Relaxed structures from a DFT study of an O vacancy near the interface of monoclinic HfO2(001) on amorphous SiO2

They can include metastable forms and reference structures, such as a clean host or a free molecule. Learned potentials proposed many of the starting structures, and made any amorphous part.

A periodic cell (Hf50O177Si39), relaxed in r2SCAN:
266
Lattice="11.4649 0 0 0.1224 11.5557 0 0 0 26.6217" pbc="T T T"
O 10.516 1.837 0.141
O 0.555 4.069 0.074
O 2.928 8.615 0.129
O 7.972 8.811 0.112
O 3.48 11.311 0.09
O 1.19 6.72 0.226
O 6.218 4.13 0.289
O 2.829 2.289 0.506
O 9.672 5.311 0.514
O 0.634 9.306 0.537
O 7.508 0.251 0.615
Hf 5.738 11.403 0.644
O 5.481 6.992 0.812
Hf 3.568 6.758 1.029
Hf 10.037 9.009 0.997
Hf 0.822 2.226 1.241
Hf 4.776 3.169 1.342
Hf 7.807 4.486 1.251
Hf 9.168 0.776 1.428
Hf 0.166 5.575 1.594
Hf 2.459 10.096 1.57
Hf 6.858 7.995 1.688
O 1.244 0.315 1.797
O 8.364 2.685 1.823
O 3.672 4.858 1.769
O 5.888 9.742 1.883
O 10.678 7.352 2.019
O 5.519 1.444 2.318
O 10.182 10.686 2.434
O 7.795 6.17 2.465
O 0.962 3.773 2.554
O 3.341 8.367 2.596
O 8.658 8.675 2.744
O 10.868 1.742 2.768
O 6.347 4.025 2.818
O 1.758 6.276 2.796
O 3.893 10.969 2.809
O 3.601 2.842 3.235
O 10.374 5.117 3.241
O 8.184 0.557 3.302
O 1.289 9.739 3.286
O 5.952 7.603 3.519
Hf 0.27 0.004 3.684
Hf 7.198 2.307 3.688
Hf 2.685 4.61 3.695
Hf 9.546 6.978 3.732
Hf 4.894 9.366 3.764
Hf 4.025 1.058 4.038
Hf 1.824 7.935 4.138
Hf 8.729 10.308 4.127
Hf 10.918 3.355 4.169
Hf 6.379 5.697 4.168
O 1.99 0.791 4.431
O 8.909 3.042 4.51
O 4.377 5.422 4.454
O 6.716 10.045 4.475
O 11.279 7.56 4.587
O 5.922 1.329 5.033
O 1.369 3.643 5.101
O 8.275 5.94 5.113
O 10.615 10.56 5.094
O 3.696 8.266 5.157
O 11.207 1.479 5.381
O 6.656 3.795 5.381
O 2.116 6.094 5.394
O 9.015 8.405 5.408
O 4.438 10.734 5.38
O 3.654 2.036 5.924
O 1.42 8.988 5.929
O 10.553 4.402 5.961
O 8.348 11.303 5.964
O 6.016 6.606 6.057
Hf 1.651 1.744 6.312
Hf 8.537 4.063 6.347
Hf 6.347 10.965 6.321
Hf 3.984 6.387 6.356
Hf 10.916 8.644 6.374
Hf 5.382 2.757 6.713
Hf 9.969 0.421 6.763
Hf 0.834 5.085 6.771
Hf 7.747 7.37 6.803
Hf 3.156 9.678 6.752
O 9.029 2.235 7.133
O 4.405 4.532 7.083
O 6.783 9.156 7.136
O 2.165 11.453 7.067
O 11.399 6.896 7.263
O 6.287 1.054 7.676
O 1.699 3.374 7.694
O 8.638 5.674 7.745
O 4.05 7.996 7.731
O 10.95 10.275 7.73
O 0.159 1.286 8.02
O 7.088 3.637 7.983
O 2.509 5.946 8.002
O 4.846 10.537 7.987
O 9.407 8.21 8.11
O 2.052 9.328 8.522
O 8.902 0.096 8.592
O 4.373 2.45 8.558
O 11.227 4.757 8.599
O 6.75 7.089 8.676
Hf 7.976 1.91 8.929
Hf 3.417 4.25 8.938
Hf 1.151 11.119 8.939
Hf 5.707 8.831 8.999
Hf 10.321 6.544 9.103
Hf 4.833 0.618 9.298
Hf 0.202 2.946 9.364
Hf 7.202 5.248 9.394
Hf 2.585 7.558 9.425
Hf 9.424 9.832 9.439
O 2.785 0.346 9.617
O 9.687 2.532 9.821
O 5.194 4.945 9.751
O 7.414 9.581 9.826
O 0.581 7.135 10.026
O 4.49 7.681 10.244
O 6.699 0.872 10.305
O 2.093 3.219 10.252
O 9.049 5.468 10.349
O 11.32 10.177 10.36
O 7.405 3.376 10.559
O 2.911 5.616 10.563
O 0.503 1.098 10.698
O 5.091 10.224 10.67
O 9.795 8.022 10.88
O 4.463 1.608 11.091
O 2.179 8.852 11.059
O 11.313 3.978 11.193
O 9.021 10.947 11.215
Hf 2.503 1.391 11.386
Hf 4.822 5.996 11.529
O 6.833 6.238 11.455
Hf 9.267 3.696 11.602
Hf 7.006 10.51 11.708
Hf 0.283 8.266 11.802
Hf 10.577 0.082 11.856
Hf 6.287 2.263 11.906
Hf 1.587 4.659 11.976
Hf 3.663 9.643 12.139
O 5.194 4.013 12.383
Hf 8.446 7.108 12.423
O 2.585 11.273 12.356
O 9.837 1.899 12.547
O 1.589 6.746 12.497
O 7.569 8.874 12.537
O 2.639 3.002 12.791
O 4.213 7.636 12.82
O 7.325 0.641 12.911
O 9.421 5.117 13.025
O 11.312 10.05 13.023
O 7.84 2.977 13.088
O 3.426 5.347 13.187
O 5.229 10.774 13.196
O 10.621 7.203 13.311
Si 4.044 3.548 13.487
Si 2.874 6.954 13.53
O 4.925 1.944 13.578
O 0.509 4.777 13.635
Si 8.54 1.519 13.692
O 2.198 8.802 13.699
Si 10.672 5.645 13.949
O 9.688 0.158 13.997
Si 4.835 0.433 14.257
O 7.969 6.857 14.366
Si 10.966 10.7 14.541
O 3.335 0.341 14.821
O 0.867 11.472 15.037
O 3.96 3.727 15.06
O 2.724 7.018 15.18
O 8.129 1.702 15.301
Si 1.999 8.485 15.306
O 5.856 0.415 15.496
O 10.461 5.393 15.538
O 0.489 8.277 15.841
Si 2.319 11.305 15.773
Si 8.084 7.251 15.908
O 9.234 8.398 16.068
O 2.625 9.737 16.107
Si 6.816 1.492 16.246
Si 10.617 9.173 16.168
O 6.002 2.885 16.515
Si 4.575 3.667 16.537
O 6.684 7.802 16.464
O 4.685 5.209 16.988
O 8.537 6.106 16.993
O 2.25 0.548 17.146
Si 10.047 5.533 17.096
O 3.473 2.923 17.452
O 4.39 7.814 17.594
O 10.739 9.926 17.588
O 7.147 0.83 17.692
O 11.133 6.555 17.77
Si 5.925 8.371 17.757
O 6.235 9.955 17.791
O 2.334 6.107 17.974
Si 3.942 6.277 17.952
O 10.068 4.246 18.116
Si 2.822 1.646 18.171
Si 7.083 11.065 18.628
Si 0.937 6.327 18.766
O 1.519 2.069 19.008
Si 10.217 10.504 19.01
O 8.597 10.61 19.034
O 3.974 1.002 19.087
O 10.861 0.354 19.249
O 6.427 7.806 19.204
O 4.562 5.947 19.415
Si 10.62 4.203 19.674
O 0.549 5.044 19.681
O 1.124 7.638 19.665
Si 0.355 1.457 19.951
O 6.195 11.309 19.972
Si 5.893 6.566 20.092
O 7.109 5.517 20.227
O 10.714 9.468 20.151
O 10.863 2.719 20.253
Si 4.796 0.651 20.428
O 1.861 9.992 20.475
Si 0.69 8.862 20.588
O 9.572 4.875 20.706
O 5.48 1.957 21.079
O 1.114 0.842 21.26
Si 8.126 5.013 21.383
O 3.817 11.527 21.439
O 5.406 6.961 21.595
Si 2.235 11.139 21.574
O 7.551 3.571 21.922
O 5.066 4.321 21.968
Si 6.026 3.03 22.141
O 0.584 8.401 22.135
Si 4.974 5.796 22.634
O 8.2 6.136 22.578
O 1.84 10.518 23.04
O 3.504 5.939 23.225
Si 0.829 9.288 23.462
O 5.894 2.326 23.612
O 5.992 5.827 23.893
Si 7.408 6.572 23.942
O 10.883 9.823 24.012
O 7.162 8.14 24.23
O 10.138 0.693 24.361
O 11.212 2.983 24.445
O 1.762 4.566 24.392
O 8.351 10.362 24.502
O 3.478 1.403 24.559
Si 3.242 5.138 24.617
O 1.408 8.354 24.637
Si 4.796 2.365 24.788
O 10.801 5.529 24.764
Si 9.864 10.746 24.834
O 4.216 3.861 24.879
Si 0.362 4.338 25.084
Si 11.096 1.608 25.237
O 8.224 5.998 25.222
Si 7.324 9.373 25.284
O 1.132 1.066 25.704
O 5.997 10.175 25.695
O 3.461 6.117 25.822
Si 9.736 6.222 25.758
Si 2.772 1.076 25.98
O 10.173 7.735 26.01
Si 1.427 8.2 26.233
O 5.271 1.797 26.257
O 10.016 10.758 26.455

A periodic cell (Hf50O177Si39, charge +2), relaxed in r2SCAN:
266
Lattice="11.4649 0 0 0.1224 11.5557 0 0 0 26.6217" pbc="T T T"
O 10.482 1.836 0.105
O 0.545 4.069 0.051
O 2.899 8.62 0.127
O 7.947 8.848 0.143
O 3.446 11.302 0.102
O 1.167 6.725 0.202
O 6.125 4.135 0.288
O 2.782 2.278 0.507
O 0.601 9.305 0.529
O 7.457 0.251 0.619
O 9.676 5.277 0.582
Hf 5.684 11.399 0.668
O 5.469 6.987 0.793
Hf 3.555 6.761 0.976
Hf 10.006 9.014 0.989
Hf 0.778 2.226 1.216
Hf 7.736 4.497 1.219
Hf 9.122 0.791 1.401
Hf 4.71 3.168 1.359
Hf 0.144 5.577 1.587
Hf 2.413 10.091 1.566
Hf 6.83 7.993 1.692
O 1.194 0.309 1.792
O 8.296 2.694 1.806
O 3.606 4.872 1.765
O 5.848 9.728 1.9
O 10.647 7.356 2.025
O 5.472 1.445 2.353
O 10.129 10.693 2.414
O 0.917 3.766 2.545
O 7.757 6.161 2.468
O 3.297 8.353 2.598
O 10.811 1.748 2.739
O 8.621 8.669 2.748
O 6.293 4.03 2.814
O 1.697 6.274 2.822
O 3.852 10.96 2.806
O 3.541 2.836 3.241
O 8.139 0.559 3.296
O 10.35 5.12 3.261
O 1.239 9.727 3.285
O 5.905 7.583 3.523
Hf 0.328 11.55 3.65
Hf 7.134 2.296 3.669
Hf 2.627 4.606 3.689
Hf 9.502 6.963 3.716
Hf 4.839 9.344 3.757
Hf 3.972 1.046 4.032
Hf 10.857 3.347 4.145
Hf 1.775 7.928 4.131
Hf 8.668 10.305 4.104
Hf 6.324 5.682 4.164
O 1.933 0.771 4.427
O 8.849 3.037 4.508
O 4.323 5.399 4.476
O 6.66 10.03 4.476
O 11.231 7.548 4.593
O 5.863 1.306 5.044
O 1.305 3.623 5.105
O 8.219 5.92 5.127
O 10.547 10.538 5.073
O 3.649 8.233 5.182
O 11.134 1.454 5.332
O 6.587 3.769 5.382
O 2.058 6.07 5.417
O 8.951 8.38 5.406
O 4.374 10.706 5.379
O 3.591 2.025 5.926
O 1.366 8.979 5.934
O 10.494 4.373 5.975
O 8.28 11.293 5.96
O 5.961 6.574 6.079
Hf 1.584 1.727 6.268
Hf 8.474 4.049 6.328
Hf 10.855 8.627 6.346
Hf 6.283 10.951 6.304
Hf 3.931 6.35 6.365
Hf 9.906 0.414 6.715
Hf 5.317 2.728 6.707
Hf 3.112 9.637 6.75
Hf 0.77 5.067 6.76
Hf 7.697 7.348 6.79
O 4.332 4.499 7.118
O 6.713 9.123 7.132
O 2.149 11.438 7.074
O 8.969 2.228 7.151
O 11.324 6.868 7.266
O 6.211 1.035 7.681
O 1.636 3.362 7.711
O 10.879 10.273 7.688
O 8.579 5.652 7.779
O 4.009 7.945 7.791
O 0.098 1.294 7.912
O 7.009 3.622 7.978
O 2.436 5.922 8.033
O 4.777 10.502 7.978
O 9.35 8.198 8.091
O 1.986 9.268 8.523
O 8.851 0.083 8.595
O 4.275 2.402 8.582
O 11.141 4.726 8.627
O 6.682 7.05 8.708
Hf 7.885 1.864 8.895
Hf 3.309 4.192 8.934
Hf 1.075 11.086 8.852
Hf 5.667 8.804 8.969
Hf 10.24 6.519 9.061
Hf 4.696 0.562 9.306
Hf 0.122 2.896 9.315
Hf 7.108 5.2 9.388
Hf 2.514 7.531 9.431
Hf 9.377 9.827 9.407
O 2.695 0.184 9.726
O 5.094 4.918 9.771
O 7.384 9.562 9.778
O 9.614 2.424 9.898
O 0.521 7.111 10
O 6.591 0.807 10.279
O 1.992 3.123 10.291
O 11.269 10.1 10.299
O 0.41 1.011 10.418
O 8.963 5.413 10.412
O 4.409 7.723 10.406
O 7.316 3.294 10.523
O 2.813 5.548 10.602
O 5.098 10.183 10.605
O 9.704 7.95 10.82
O 4.305 1.507 11.136
O 2.134 8.818 11.121
O 11.227 3.85 11.249
O 9.007 10.841 11.295
Hf 2.27 1.292 11.443
O 6.728 6.112 11.482
Hf 9.183 3.652 11.573
Hf 4.731 5.877 11.555
Hf 0.184 8.248 11.723
Hf 7.031 10.443 11.659
Hf 10.641 0.139 11.771
Hf 6.124 2.171 11.799
Hf 1.514 4.571 12.002
Hf 3.841 9.361 12.004
Hf 8.413 7.02 12.292
O 5.048 3.872 12.367
O 7.434 8.717 12.421
O 2.765 11.057 12.495
O 1.512 6.798 12.555
O 9.64 1.66 12.817
O 2.558 2.91 12.814
O 7.199 0.656 12.906
O 0.776 0.819 12.908
O 11.504 10.102 12.875
O 7.621 3.074 13.043
O 4.086 7.547 12.979
O 9.332 5.023 13.056
O 5.33 10.571 13.141
O 3.307 5.245 13.206
O 10.524 7.143 13.215
Si 4.002 3.267 13.492
Si 1.415 10.871 13.54
O 4.826 1.722 13.611
Si 2.776 6.738 13.576
Si 8.241 1.704 13.654
O 0.446 4.782 13.665
Si 10.579 5.618 13.922
O 2.104 9.259 13.901
Si 4.982 0.179 14.261
O 8.063 6.936 14.344
O 4.009 3.669 15.012
O 2.415 7.072 15.122
O 1.288 11.291 15.148
O 3.784 11.387 15.081
O 8.218 1.639 15.273
O 6.107 0.238 15.41
Si 1.803 8.562 15.358
O 10.313 5.405 15.538
O 9.018 9.214 15.471
Si 8.217 7.782 15.644
O 0.198 8.529 15.611
Si 2.594 11.04 16.093
Si 6.902 1.368 16.24
O 6.042 2.734 16.424
Si 10.326 8.9 16.392
Si 4.653 3.575 16.471
O 2.54 9.448 16.487
O 6.98 7.716 16.621
O 9.558 7.378 16.834
O 4.872 5.11 16.897
Si 10.434 5.902 17.053
O 3.506 2.879 17.349
O 2.652 0.325 17.422
O 0.392 6.508 17.478
O 10.531 9.93 17.566
O 7.227 0.783 17.706
O 4.669 7.683 17.66
O 6.368 9.911 17.804
Si 6.147 8.323 17.873
Si 4.315 6.128 18.018
Si 2.923 1.688 18.247
O 9.97 4.904 18.252
O 2.749 5.944 18.269
Si 7.097 11.064 18.697
O 1.475 2.085 18.807
Si 1.304 6.324 18.822
Si 10.19 10.527 19.058
O 10.846 0.372 19.198
O 8.582 10.636 19.216
O 6.678 7.825 19.323
O 4.032 1.438 19.364
O 5.093 5.725 19.361
O 1.303 7.708 19.624
Si 10.665 4.426 19.72
O 0.656 5.14 19.705
Si 0.328 1.545 19.81
O 10.816 2.834 19.937
O 6.072 11.304 19.923
O 10.794 9.441 20.085
Si 6.206 6.535 20.192
O 7.474 5.589 20.411
O 1.887 10.109 20.455
Si 4.838 0.748 20.571
Si 0.795 8.91 20.559
O 9.828 4.916 21.005
O 1.102 0.986 21.142
O 5.763 1.835 21.307
O 3.666 0.079 21.505
Si 8.354 5.03 21.645
O 5.512 6.906 21.609
Si 2.191 11.274 21.561
O 5.22 4.269 21.965
O 7.727 3.588 22.116
O 0.663 8.443 22.098
Si 6.202 3.022 22.295
Si 5.038 5.736 22.633
O 8.325 6.132 22.846
O 1.718 10.654 23.006
O 3.537 5.867 23.141
Si 0.795 9.35 23.434
O 5.981 2.407 23.787
O 5.991 5.778 23.94
O 10.804 9.796 23.952
Si 7.377 6.551 24.112
O 10.122 0.68 24.33
O 1.677 4.709 24.348
O 7.107 8.119 24.323
O 11.25 2.961 24.411
O 8.296 10.366 24.498
O 3.491 1.384 24.571
Si 3.198 5.16 24.57
O 1.393 8.439 24.622
Si 4.774 2.386 24.848
O 10.661 5.463 24.778
Si 9.82 10.739 24.805
O 4.107 3.848 24.885
Si 0.317 4.344 25.066
Si 11.084 1.593 25.207
Si 7.283 9.396 25.318
O 8.104 5.984 25.458
O 1.11 1.04 25.692
O 5.947 10.185 25.719
O 3.458 6.166 25.753
Si 9.682 6.189 25.831
Si 2.748 1.063 25.978
O 10.127 7.705 26.025
Si 1.4 8.213 26.214
O 5.211 1.803 26.322
O 9.986 10.751 26.426

A periodic cell (Hf50O177Si39, charge +1, net moment 1 μB), relaxed in r2SCAN:
266
Lattice="11.4649 0 0 0.1224 11.5557 0 0 0 26.6217" pbc="T T T"
O 10.498 1.823 0.133
O 0.522 4.068 0.083
O 7.944 8.807 0.112
O 3.462 11.314 0.103
O 1.171 6.719 0.238
O 2.909 8.621 0.16
O 6.199 4.145 0.304
O 2.806 2.293 0.524
O 9.635 5.319 0.501
O 7.481 0.23 0.643
O 0.611 9.306 0.564
Hf 5.706 11.396 0.685
O 5.46 6.982 0.823
Hf 3.548 6.759 1.039
Hf 10.011 9.009 1.002
Hf 0.798 2.225 1.243
Hf 7.791 4.482 1.265
Hf 9.144 0.777 1.433
Hf 4.762 3.178 1.379
Hf 0.138 5.574 1.603
Hf 2.436 10.101 1.59
Hf 6.837 7.985 1.697
O 1.216 0.312 1.8
O 8.333 2.676 1.831
O 3.638 4.86 1.778
O 5.863 9.724 1.898
O 10.641 7.346 2.021
O 5.501 1.441 2.357
O 10.155 10.683 2.43
O 7.771 6.163 2.482
O 0.934 3.769 2.562
O 3.317 8.355 2.62
O 8.631 8.672 2.747
O 10.835 1.743 2.757
O 6.316 4.019 2.828
O 1.72 6.272 2.812
O 3.882 10.966 2.81
O 10.337 5.108 3.242
O 8.169 0.556 3.321
O 3.578 2.841 3.254
O 1.269 9.736 3.303
O 5.933 7.593 3.537
Hf 7.162 2.294 3.698
Hf 2.651 4.605 3.706
Hf 9.511 6.97 3.734
Hf 0.351 11.554 3.679
Hf 4.867 9.351 3.778
Hf 3.996 1.05 4.052
Hf 8.692 10.3 4.131
Hf 10.882 3.346 4.169
Hf 6.348 5.684 4.182
Hf 1.797 7.929 4.152
O 1.958 0.781 4.429
O 8.875 3.04 4.516
O 4.345 5.418 4.467
O 6.681 10.046 4.479
O 11.249 7.552 4.589
O 5.893 1.309 5.054
O 1.334 3.631 5.109
O 8.246 5.928 5.133
O 10.576 10.547 5.087
O 3.675 8.245 5.19
O 11.161 1.463 5.345
O 6.615 3.775 5.38
O 2.084 6.082 5.411
O 8.976 8.391 5.405
O 4.397 10.717 5.385
O 3.622 2.018 5.937
O 1.39 8.978 5.942
O 10.522 4.379 5.98
O 8.308 11.278 5.985
O 5.988 6.575 6.083
Hf 1.613 1.734 6.289
Hf 6.304 10.965 6.326
Hf 8.497 4.042 6.351
Hf 3.957 6.362 6.374
Hf 10.877 8.638 6.364
Hf 9.923 0.431 6.749
Hf 5.353 2.737 6.726
Hf 0.795 5.085 6.775
Hf 7.722 7.359 6.807
Hf 3.136 9.649 6.768
O 8.971 2.219 7.14
O 4.347 4.5 7.09
O 6.74 9.136 7.126
O 2.166 11.441 7.073
O 11.354 6.885 7.264
O 6.238 1.039 7.691
O 1.669 3.373 7.704
O 10.906 10.277 7.703
O 8.621 5.658 7.776
O 4.038 7.956 7.787
O 0.133 1.302 7.921
O 7.034 3.632 7.962
O 2.469 5.936 8.022
O 4.803 10.511 7.986
O 9.378 8.21 8.096
O 2.014 9.283 8.532
O 8.911 0.11 8.64
O 4.315 2.427 8.584
O 11.208 4.764 8.633
O 6.723 7.083 8.693
Hf 3.349 4.21 8.933
Hf 1.094 11.101 8.874
Hf 7.908 1.88 8.957
Hf 5.707 8.824 8.98
Hf 10.267 6.531 9.09
Hf 4.732 0.584 9.325
Hf 0.166 2.92 9.32
Hf 7.173 5.22 9.384
Hf 2.553 7.54 9.433
Hf 9.416 9.832 9.439
O 2.715 0.21 9.714
O 5.119 4.99 9.711
O 9.653 2.57 9.783
O 7.421 9.579 9.789
O 0.561 7.109 10.012
O 6.615 0.777 10.281
O 2.056 3.129 10.279
O 11.316 10.111 10.319
O 0.412 1.034 10.442
O 9.014 5.451 10.426
O 4.446 7.751 10.383
O 7.258 3.418 10.488
O 2.844 5.57 10.599
O 5.136 10.197 10.621
O 9.751 7.98 10.826
O 4.351 1.501 11.143
O 2.177 8.798 11.125
O 11.279 3.815 11.255
O 9.048 10.847 11.322
Hf 2.32 1.302 11.446
Hf 4.795 5.881 11.518
O 6.771 6.154 11.453
Hf 9.171 3.585 11.558
Hf 0.226 8.242 11.728
Hf 7.066 10.465 11.686
Hf 10.671 0.151 11.821
Hf 6.234 2.191 11.8
Hf 1.552 4.557 11.977
Hf 3.888 9.357 11.999
O 5.126 3.918 12.338
Hf 8.438 7.013 12.326
O 7.482 8.738 12.43
O 2.778 11.034 12.449
O 1.573 6.799 12.604
O 2.621 2.917 12.793
O 0.833 0.812 12.931
O 9.697 1.619 12.949
O 4.17 7.52 12.929
O 11.549 10.08 12.884
O 7.239 0.627 12.987
O 7.647 3.093 13.122
O 9.386 4.999 13.057
O 3.377 5.213 13.206
O 10.566 7.138 13.209
O 5.319 10.606 13.182
Si 4.057 3.342 13.461
Si 1.456 10.847 13.523
O 4.933 1.812 13.58
O 0.51 4.757 13.648
Si 2.877 6.717 13.56
Si 8.258 1.709 13.712
Si 10.647 5.604 13.875
O 2.203 9.244 13.882
Si 4.994 0.279 14.236
O 7.988 6.869 14.321
O 3.581 0.139 14.987
O 3.995 3.634 15.02
O 2.685 7.086 15.126
O 1.261 11.197 15.143
O 8.167 1.683 15.343
Si 2.076 8.574 15.369
O 6.029 0.303 15.476
O 10.508 5.484 15.519
Si 8.087 7.268 15.839
O 0.547 8.392 15.854
Si 2.622 11.134 16.022
O 9.37 8.284 16.097
Si 6.84 1.432 16.292
O 6.745 7.905 16.426
O 2.847 9.555 16.389
O 5.991 2.811 16.529
Si 4.57 3.61 16.502
Si 10.767 8.412 16.835
O 4.629 5.173 16.918
O 8.452 6.067 16.931
Si 9.957 5.541 17.006
O 2.525 0.386 17.38
O 3.442 2.913 17.413
O 4.446 7.762 17.548
O 11.015 6.839 17.681
Si 5.954 8.356 17.749
O 7.162 0.809 17.751
O 10.764 9.656 17.828
O 2.295 6.223 17.914
Si 3.944 6.257 17.9
O 6.223 9.942 17.852
O 10.114 4.354 18.075
Si 2.891 1.675 18.263
Si 0.94 6.474 18.738
Si 7.069 11.048 18.689
O 1.49 2.075 18.938
Si 10.203 10.488 19.13
O 8.589 10.583 19.088
O 10.845 0.36 19.212
O 6.446 7.722 19.168
O 4.045 1.286 19.294
O 4.533 5.892 19.362
O 0.483 5.202 19.59
O 1.042 7.801 19.59
Si 10.606 4.271 19.658
Si 0.347 1.477 19.907
O 6.155 11.29 20.007
Si 5.868 6.502 20.065
O 10.879 2.779 20.175
O 7.081 5.45 20.221
O 10.699 9.584 20.378
O 1.879 10.052 20.507
Si 4.845 0.699 20.56
O 9.561 4.928 20.679
Si 0.701 8.948 20.668
O 1.105 0.896 21.229
O 5.663 1.877 21.27
Si 8.121 5.051 21.404
O 3.689 0.022 21.51
O 5.353 6.91 21.548
Si 2.226 11.206 21.616
O 7.621 3.62 22.02
O 5.1 4.276 21.996
O 0.684 8.38 22.169
Si 6.113 3.041 22.27
O 8.182 6.227 22.534
Si 4.962 5.766 22.632
O 1.783 10.583 23.063
O 3.491 5.898 23.214
Si 0.824 9.308 23.497
O 5.978 2.395 23.757
O 5.995 5.847 23.869
Si 7.395 6.623 23.925
O 10.838 9.793 23.981
O 7.116 8.178 24.224
O 10.152 0.674 24.345
O 11.194 2.982 24.445
O 1.748 4.561 24.409
O 8.323 10.38 24.507
O 3.507 1.421 24.588
Si 3.223 5.143 24.636
O 1.411 8.394 24.671
O 10.791 5.533 24.762
Si 9.846 10.737 24.827
Si 4.81 2.395 24.865
O 4.205 3.881 24.927
Si 0.342 4.335 25.093
Si 11.088 1.601 25.233
O 8.223 6.029 25.177
Si 7.294 9.397 25.297
O 1.13 1.073 25.694
Si 9.722 6.234 25.75
O 5.968 10.196 25.713
O 3.438 6.158 25.811
Si 2.767 1.085 25.995
O 10.166 7.744 26.008
O 5.255 1.809 26.331
Si 1.409 8.205 26.265
O 10.003 10.747 26.444
